Relaxed surfaces of Pd2Te3Cs (R-3m)

Miller indices refer to the conventional cell with roughly a = 7.8 Å, c = 22.0 Å. A slab's termination, or an adsorbate's site, needn't be the most stable one. Unless it was free, the lattice is the bulk crystal's, which may come from another functional.

A (0001) slab (4 Cs, 8 Pd and 12 Te atoms), relaxed in r2SCAN:
24
Lattice="7.9814 0 0 -3.9907 6.9121 0 0 0 29.2978" pbc="T T F"
Cs 0 0 8.34
Te 3.991 0.06 9.642
Te 2.047 3.426 9.642
Te 5.934 3.426 9.642
Pd 2.011 1.161 10.98
Pd 5.97 1.161 10.98
Pd 0 4.608 10.966
Pd 3.991 4.59 10.98
Te 0 2.243 12.292
Te -2.048 5.791 12.292
Te 2.048 5.791 12.292
Cs 3.991 2.304 13.794
Cs 0 4.608 15.503
Te 1.942 1.121 17.006
Te 6.039 1.121 17.006
Te 3.991 4.669 17.006
Pd 0 2.323 18.318
Pd 3.991 2.304 18.332
Pd -1.979 5.751 18.318
Pd 1.979 5.751 18.318
Te -1.944 3.486 19.656
Te 1.944 3.486 19.656
Te 0 6.852 19.656
Cs 0 0 20.957
